Relaxed structures from a DFT study of the reaction CH3* + H* → CH4(g) (recombinative desorption) at neighbouring atoms of two dimers in one row (Si-CH3 and Ge-H) on otherwise clean Si(001)-2×1

They can include metastable forms and reference structures, such as a clean host or a free molecule. Learned potentials proposed many of the starting structures, and made any amorphous part.

A slab (CGeH36Si111), relaxed in r2SCAN+rVV10 with the first 64 atoms held:
149
Lattice="15.3748 0 0 0 15.3748 0 0 0 25" pbc="T T F"
H 1.922 0.789 6
H 5.766 0.789 6
H 9.609 0.789 6
H 13.453 0.789 6
H 1.922 3.055 6
H 5.766 3.055 6
H 9.609 3.055 6
H 13.453 3.055 6
H 1.922 4.633 6
H 5.766 4.633 6
H 9.609 4.633 6
H 13.453 4.633 6
H 1.922 6.899 6
H 5.766 6.899 6
H 9.609 6.899 6
H 13.453 6.899 6
H 1.922 8.476 6
H 5.766 8.476 6
H 9.609 8.476 6
H 13.453 8.476 6
H 1.922 10.742 6
H 5.766 10.742 6
H 9.609 10.742 6
H 13.453 10.742 6
H 1.922 12.32 6
H 5.766 12.32 6
H 9.609 12.32 6
H 13.453 12.32 6
H 1.922 14.586 6
H 5.766 14.586 6
H 9.609 14.586 6
H 13.453 14.586 6
Si 1.922 1.922 6.968
Si 5.766 1.922 6.968
Si 9.609 1.922 6.968
Si 13.453 1.922 6.968
Si 1.922 5.766 6.968
Si 5.766 5.766 6.968
Si 9.609 5.766 6.968
Si 13.453 5.766 6.968
Si 1.922 9.609 6.968
Si 5.766 9.609 6.968
Si 9.609 9.609 6.968
Si 13.453 9.609 6.968
Si 1.922 13.453 6.968
Si 5.766 13.453 6.968
Si 9.609 13.453 6.968
Si 13.453 13.453 6.968
Si 0 1.922 8.327
Si 3.844 1.922 8.327
Si 7.687 1.922 8.327
Si 11.531 1.922 8.327
Si 0 5.766 8.327
Si 3.844 5.766 8.327
Si 7.687 5.766 8.327
Si 11.531 5.766 8.327
Si 0 9.609 8.327
Si 3.844 9.609 8.327
Si 7.687 9.609 8.327
Si 11.531 9.609 8.327
Si 0 13.453 8.327
Si 3.844 13.453 8.327
Si 7.687 13.453 8.327
Si 11.531 13.453 8.327
Si 3.863 0 9.687
Si 7.629 -0.001 9.688
Si 11.543 0.002 9.688
Si 15.31 0.001 9.681
Si 3.899 3.841 9.673
Si 7.666 3.845 9.682
Si 11.587 3.845 9.684
Si 15.357 3.842 9.68
Si 3.86 7.687 9.681
Si 7.629 7.69 9.682
Si 11.553 7.689 9.681
Si 15.314 7.688 9.677
Si 3.909 11.533 9.678
Si 7.68 11.524 9.7
Si 11.587 11.526 9.692
Si 15.362 11.533 9.683
Si 1.949 3.841 10.936
Si 9.63 3.841 10.946
Si 1.893 7.689 10.937
Si 9.588 7.705 10.939
Si 1.957 11.535 10.937
Si 1.89 15.373 10.939
Si 9.647 11.517 10.985
Si 9.581 15.362 10.957
Si 13.424 0.002 11.139
Si 5.781 3.831 11.124
Si 13.482 3.838 11.132
Si 5.737 7.695 11.133
Si 13.431 7.693 11.133
Si 5.788 11.542 11.138
Si 13.486 11.544 11.134
Si 5.74 15.367 11.145
Si 9.612 5.783 12.248
Si 1.919 1.921 12.264
Si 9.605 1.923 12.277
Si 1.917 5.764 12.259
Si 1.923 9.611 12.262
Si 9.598 9.575 12.325
Si 1.922 13.453 12.272
Si 9.589 13.45 12.295
Si 5.759 1.921 12.546
Si 13.449 1.923 12.55
Si 5.731 5.755 12.512
Si 13.47 5.763 12.525
Si 5.751 9.619 12.537
Si 13.472 9.62 12.532
Si 13.445 13.461 12.549
Si 5.78 13.453 12.566
Si 7.757 5.794 13.738
Si 0.104 1.814 13.801
Si 7.778 1.801 13.811
Si 3.732 2.027 13.8
Si 11.421 2.029 13.804
Si 3.727 5.654 13.797
Si 11.444 5.67 13.762
Si 0.108 5.87 13.797
Si 0.112 9.508 13.795
Si 7.763 9.619 13.789
Si 3.734 9.725 13.799
Si 11.481 9.771 13.826
Si 3.743 13.346 13.802
Si 11.423 13.354 13.809
Si 7.812 13.512 13.808
Si 0.1 13.563 13.801
Si 0.991 3.841 14.535
Si 8.691 3.81 14.523
Si 2.851 7.692 14.523
Si 10.716 7.729 14.533
Si 0.988 11.538 14.539
Si 2.851 15.371 14.535
Si 10.523 15.372 14.525
Si 8.37 7.691 14.987
Ge 8.435 11.549 15.049
Si 10.91 3.866 15.238
Si 0.63 7.689 15.25
Si 8.305 15.355 15.23
Si 0.628 0.001 15.259
Si 3.216 3.842 15.263
Si 3.212 11.535 15.263
Si 10.919 11.559 15.285
H 7.776 11.528 16.441
C 7.903 7.632 16.807
H 6.816 7.611 16.907
H 8.312 6.742 17.287
H 8.278 8.516 17.326

A slab (CGeH36Si111), relaxed in r2SCAN+rVV10 with the first 64 atoms held:
149
Lattice="15.3748 0 0 0 15.3748 0 0 0 25" pbc="T T F"
H 1.922 0.789 6
H 5.766 0.789 6
H 9.609 0.789 6
H 13.453 0.789 6
H 1.922 3.055 6
H 5.766 3.055 6
H 9.609 3.055 6
H 13.453 3.055 6
H 1.922 4.633 6
H 5.766 4.633 6
H 9.609 4.633 6
H 13.453 4.633 6
H 1.922 6.899 6
H 5.766 6.899 6
H 9.609 6.899 6
H 13.453 6.899 6
H 1.922 8.476 6
H 5.766 8.476 6
H 9.609 8.476 6
H 13.453 8.476 6
H 1.922 10.742 6
H 5.766 10.742 6
H 9.609 10.742 6
H 13.453 10.742 6
H 1.922 12.32 6
H 5.766 12.32 6
H 9.609 12.32 6
H 13.453 12.32 6
H 1.922 14.586 6
H 5.766 14.586 6
H 9.609 14.586 6
H 13.453 14.586 6
Si 1.922 1.922 6.968
Si 5.766 1.922 6.968
Si 9.609 1.922 6.968
Si 13.453 1.922 6.968
Si 1.922 5.766 6.968
Si 5.766 5.766 6.968
Si 9.609 5.766 6.968
Si 13.453 5.766 6.968
Si 1.922 9.609 6.968
Si 5.766 9.609 6.968
Si 9.609 9.609 6.968
Si 13.453 9.609 6.968
Si 1.922 13.453 6.968
Si 5.766 13.453 6.968
Si 9.609 13.453 6.968
Si 13.453 13.453 6.968
Si 0 1.922 8.327
Si 3.844 1.922 8.327
Si 7.687 1.922 8.327
Si 11.531 1.922 8.327
Si 0 5.766 8.327
Si 3.844 5.766 8.327
Si 7.687 5.766 8.327
Si 11.531 5.766 8.327
Si 0 9.609 8.327
Si 3.844 9.609 8.327
Si 7.687 9.609 8.327
Si 11.531 9.609 8.327
Si 0 13.453 8.327
Si 3.844 13.453 8.327
Si 7.687 13.453 8.327
Si 11.531 13.453 8.327
Si 3.898 0.004 9.673
Si 7.664 -0.001 9.68
Si 11.587 -0.001 9.684
Si 15.357 0.002 9.68
Si 3.863 3.844 9.688
Si 7.626 3.844 9.684
Si 11.542 3.842 9.688
Si 15.31 3.843 9.681
Si 3.91 7.685 9.677
Si 7.683 7.693 9.699
Si 11.59 7.691 9.689
Si 15.363 7.685 9.683
Si 3.863 11.53 9.683
Si 7.632 11.528 9.683
Si 11.551 11.529 9.684
Si 15.314 11.53 9.679
Si 1.949 0.003 10.937
Si 9.628 0.003 10.944
Si 1.89 3.845 10.94
Si 1.958 7.683 10.937
Si 1.894 11.53 10.937
Si 9.588 11.506 10.948
Si 9.577 3.857 10.951
Si 9.652 7.699 10.981
Si 5.78 0.016 11.124
Si 13.481 0.007 11.132
Si 13.424 3.844 11.139
Si 5.74 3.854 11.146
Si 5.789 7.676 11.136
Si 13.487 7.676 11.134
Si 5.742 11.524 11.137
Si 13.43 11.524 11.136
Si 9.612 13.437 12.244
Si 1.917 1.922 12.266
Si 9.601 1.922 12.275
Si 1.925 5.765 12.271
Si 9.593 5.766 12.286
Si 1.926 9.607 12.261
Si 9.604 9.63 12.33
Si 1.917 13.453 12.26
Si 5.76 1.926 12.547
Si 13.448 1.923 12.549
Si 5.757 9.597 12.539
Si 13.473 9.596 12.536
Si 5.729 13.467 12.512
Si 13.468 13.457 12.527
Si 5.789 5.768 12.566
Si 13.449 5.76 12.55
Si 7.758 13.459 13.731
Si 3.733 1.819 13.799
Si 11.418 1.823 13.801
Si 0.101 2.029 13.803
Si 7.777 2.063 13.816
Si 0.104 5.655 13.801
Si 7.824 5.741 13.81
Si 3.749 5.873 13.799
Si 11.424 5.859 13.802
Si 3.738 9.496 13.798
Si 7.77 9.528 13.792
Si 11.484 9.451 13.835
Si 0.116 9.709 13.795
Si 0.107 13.346 13.797
Si 3.726 13.567 13.798
Si 11.438 13.558 13.757
Si 0.988 0.002 14.534
Si 8.697 0.059 14.528
Si 2.853 3.85 14.534
Si 10.52 3.851 14.532
Si 0.992 7.679 14.539
Si 2.854 11.529 14.525
Si 10.764 11.498 14.577
Ge 8.374 11.516 14.984
Si 8.421 7.653 15.061
Si 8.3 3.885 15.235
Si 10.861 7.655 15.241
Si 10.917 15.362 15.24
Si 3.213 0.005 15.262
Si 0.629 3.843 15.26
Si 3.217 7.684 15.26
Si 0.631 11.528 15.252
H 8.012 11.591 16.471
H 6.543 7.663 16.694
C 7.633 7.661 16.773
H 7.936 6.771 17.328
H 7.942 8.541 17.34

A slab (CGeH36Si111), relaxed in r2SCAN+rVV10 with the first 64 atoms held:
149
Lattice="15.3748 0 0 0 15.3748 0 0 0 25" pbc="T T F"
H 1.922 0.789 6
H 5.766 0.789 6
H 9.609 0.789 6
H 13.453 0.789 6
H 1.922 3.055 6
H 5.766 3.055 6
H 9.609 3.055 6
H 13.453 3.055 6
H 1.922 4.633 6
H 5.766 4.633 6
H 9.609 4.633 6
H 13.453 4.633 6
H 1.922 6.899 6
H 5.766 6.899 6
H 9.609 6.899 6
H 13.453 6.899 6
H 1.922 8.476 6
H 5.766 8.476 6
H 9.609 8.476 6
H 13.453 8.476 6
H 1.922 10.742 6
H 5.766 10.742 6
H 9.609 10.742 6
H 13.453 10.742 6
H 1.922 12.32 6
H 5.766 12.32 6
H 9.609 12.32 6
H 13.453 12.32 6
H 1.922 14.586 6
H 5.766 14.586 6
H 9.609 14.586 6
H 13.453 14.586 6
Si 1.922 1.922 6.968
Si 5.766 1.922 6.968
Si 9.609 1.922 6.968
Si 13.453 1.922 6.968
Si 1.922 5.766 6.968
Si 5.766 5.766 6.968
Si 9.609 5.766 6.968
Si 13.453 5.766 6.968
Si 1.922 9.609 6.968
Si 5.766 9.609 6.968
Si 9.609 9.609 6.968
Si 13.453 9.609 6.968
Si 1.922 13.453 6.968
Si 5.766 13.453 6.968
Si 9.609 13.453 6.968
Si 13.453 13.453 6.968
Si 0 1.922 8.327
Si 3.844 1.922 8.327
Si 7.687 1.922 8.327
Si 11.531 1.922 8.327
Si 0 5.766 8.327
Si 3.844 5.766 8.327
Si 7.687 5.766 8.327
Si 11.531 5.766 8.327
Si 0 9.609 8.327
Si 3.844 9.609 8.327
Si 7.687 9.609 8.327
Si 11.531 9.609 8.327
Si 0 13.453 8.327
Si 3.844 13.453 8.327
Si 7.687 13.453 8.327
Si 11.531 13.453 8.327
Si 3.903 0.003 9.678
Si 7.671 0.002 9.685
Si 11.584 0 9.69
Si 15.351 0.001 9.689
Si 3.863 3.843 9.683
Si 7.623 3.846 9.68
Si 11.546 3.843 9.682
Si 15.32 3.841 9.673
Si 3.901 7.686 9.676
Si 7.661 7.688 9.68
Si 11.578 7.69 9.688
Si 15.354 7.69 9.683
Si 3.869 11.533 9.684
Si 7.654 11.52 9.702
Si 11.559 11.526 9.69
Si 15.322 11.534 9.676
Si 1.95 0 10.939
Si 1.894 3.842 10.938
Si 9.579 3.831 10.941
Si 1.949 7.689 10.937
Si 1.899 11.537 10.938
Si 9.619 7.689 10.951
Si 9.616 11.492 10.985
Si 9.63 15.355 10.958
Si 5.788 0.009 11.131
Si 5.736 3.846 11.14
Si 13.435 3.833 11.119
Si 5.781 7.688 11.133
Si 13.473 7.702 11.136
Si 5.747 11.537 11.137
Si 13.446 11.55 11.132
Si 13.472 15.372 11.15
Si 1.92 1.923 12.266
Si 9.597 1.914 12.281
Si 1.924 5.766 12.261
Si 9.554 5.762 12.25
Si 1.925 9.612 12.26
Si 9.6 9.557 12.347
Si 9.647 13.431 12.274
Si 1.921 13.456 12.27
Si 5.764 1.926 12.549
Si 13.453 1.93 12.548
Si 5.762 5.767 12.543
Si 13.495 5.76 12.504
Si 5.752 9.614 12.535
Si 13.478 9.629 12.535
Si 5.76 13.467 12.534
Si 13.432 13.457 12.565
Si 11.464 5.789 13.72
Si 3.735 1.818 13.801
Si 11.425 1.844 13.805
Si 0.105 2.032 13.802
Si 7.781 2.051 13.819
Si 0.117 5.656 13.802
Si 7.787 5.716 13.79
Si 3.737 5.875 13.795
Si 3.735 9.509 13.793
Si 7.755 9.617 13.798
Si 0.118 9.731 13.799
Si 11.497 9.786 13.841
Si 0.099 13.348 13.798
Si 7.797 13.427 13.754
Si 11.403 13.463 13.815
Si 3.741 13.571 13.801
Si 0.985 0 14.536
Si 8.709 0.045 14.535
Si 2.851 3.847 14.533
Si 10.469 3.845 14.534
Si 0.987 7.694 14.531
Si 2.858 11.541 14.532
Si 10.665 7.775 14.591
Si 8.305 7.676 14.989
Ge 8.492 11.533 15.059
Si 8.257 3.887 15.25
Si 10.958 11.606 15.221
Si 10.924 15.364 15.184
Si 3.211 0.006 15.262
Si 0.628 3.843 15.266
Si 3.212 7.692 15.25
Si 0.635 11.541 15.261
H 7.813 11.573 16.439
C 7.827 7.653 16.806
H 6.737 7.656 16.89
H 8.204 6.753 17.296
H 8.215 8.53 17.326

A slab (CGeH36Si111), relaxed in r2SCAN+rVV10 with the first 64 atoms held:
149
Lattice="15.3748 0 0 0 15.3748 0 0 0 25" pbc="T T F"
H 1.922 0.789 6
H 5.766 0.789 6
H 9.609 0.789 6
H 13.453 0.789 6
H 1.922 3.055 6
H 5.766 3.055 6
H 9.609 3.055 6
H 13.453 3.055 6
H 1.922 4.633 6
H 5.766 4.633 6
H 9.609 4.633 6
H 13.453 4.633 6
H 1.922 6.899 6
H 5.766 6.899 6
H 9.609 6.899 6
H 13.453 6.899 6
H 1.922 8.476 6
H 5.766 8.476 6
H 9.609 8.476 6
H 13.453 8.476 6
H 1.922 10.742 6
H 5.766 10.742 6
H 9.609 10.742 6
H 13.453 10.742 6
H 1.922 12.32 6
H 5.766 12.32 6
H 9.609 12.32 6
H 13.453 12.32 6
H 1.922 14.586 6
H 5.766 14.586 6
H 9.609 14.586 6
H 13.453 14.586 6
Si 1.922 1.922 6.968
Si 5.766 1.922 6.968
Si 9.609 1.922 6.968
Si 13.453 1.922 6.968
Si 1.922 5.766 6.968
Si 5.766 5.766 6.968
Si 9.609 5.766 6.968
Si 13.453 5.766 6.968
Si 1.922 9.609 6.968
Si 5.766 9.609 6.968
Si 9.609 9.609 6.968
Si 13.453 9.609 6.968
Si 1.922 13.453 6.968
Si 5.766 13.453 6.968
Si 9.609 13.453 6.968
Si 13.453 13.453 6.968
Si 0 1.922 8.327
Si 3.844 1.922 8.327
Si 7.687 1.922 8.327
Si 11.531 1.922 8.327
Si 0 5.766 8.327
Si 3.844 5.766 8.327
Si 7.687 5.766 8.327
Si 11.531 5.766 8.327
Si 0 9.609 8.327
Si 3.844 9.609 8.327
Si 7.687 9.609 8.327
Si 11.531 9.609 8.327
Si 0 13.453 8.327
Si 3.844 13.453 8.327
Si 7.687 13.453 8.327
Si 11.531 13.453 8.327
Si 3.902 0.003 9.677
Si 7.671 0.001 9.685
Si 11.585 -0.001 9.688
Si 15.354 0.001 9.686
Si 3.863 3.843 9.686
Si 7.627 3.845 9.685
Si 11.544 3.843 9.686
Si 15.315 3.842 9.678
Si 3.905 7.685 9.677
Si 7.669 7.688 9.685
Si 11.583 7.689 9.686
Si 15.357 7.687 9.683
Si 3.865 11.531 9.684
Si 7.641 11.528 9.689
Si 11.553 11.529 9.685
Si 15.316 11.532 9.679
Si 1.95 0.001 10.938
Si 1.892 3.843 10.939
Si 1.953 7.686 10.937
Si 1.895 11.532 10.938
Si 9.58 3.846 10.953
Si 9.63 7.693 10.956
Si 9.597 11.512 10.959
Si 9.632 15.367 10.957
Si 5.787 0.012 11.128
Si 13.476 0 11.144
Si 5.74 3.848 11.144
Si 13.429 3.836 11.131
Si 5.785 7.681 11.133
Si 13.477 7.688 11.134
Si 5.746 11.53 11.136
Si 13.434 11.538 11.135
Si 1.92 1.922 12.266
Si 9.603 1.92 12.281
Si 1.925 5.765 12.265
Si 9.575 5.772 12.269
Si 1.925 9.609 12.263
Si 9.606 9.6 12.299
Si 9.636 13.437 12.269
Si 1.921 13.454 12.265
Si 13.473 5.759 12.528
Si 5.759 9.604 12.535
Si 13.471 9.611 12.534
Si 5.748 13.467 12.525
Si 5.765 1.925 12.551
Si 13.451 1.924 12.552
Si 5.776 5.765 12.555
Si 13.45 13.456 12.552
Si 7.782 13.446 13.748
Si 3.736 1.817 13.802
Si 11.425 1.82 13.812
Si 0.106 2.029 13.803
Si 7.783 2.05 13.822
Si 0.112 5.654 13.802
Si 7.807 5.719 13.802
Si 11.441 5.799 13.758
Si 3.743 5.873 13.797
Si 3.739 9.502 13.795
Si 7.782 9.573 13.776
Si 11.452 9.61 13.783
Si 0.113 9.719 13.798
Si 0.106 13.346 13.798
Si 11.421 13.524 13.799
Si 3.736 13.568 13.8
Si 0.99 -0.001 14.536
Si 8.715 0.05 14.538
Si 2.853 3.847 14.535
Si 10.494 3.824 14.541
Si 0.991 7.687 14.534
Si 2.859 11.533 14.529
Si 10.746 7.693 14.935
Si 10.859 11.554 14.935
Si 8.341 7.66 15.027
Ge 8.423 11.522 15.025
Si 8.279 3.878 15.247
Si 10.929 15.364 15.235
Si 3.215 0.004 15.263
Si 0.629 3.842 15.264
Si 3.216 7.688 15.255
Si 0.636 11.533 15.256
H 7.866 11.566 16.455
H 6.577 7.684 16.764
C 7.669 7.674 16.784
H 7.994 6.783 17.324
H 8.013 8.556 17.328
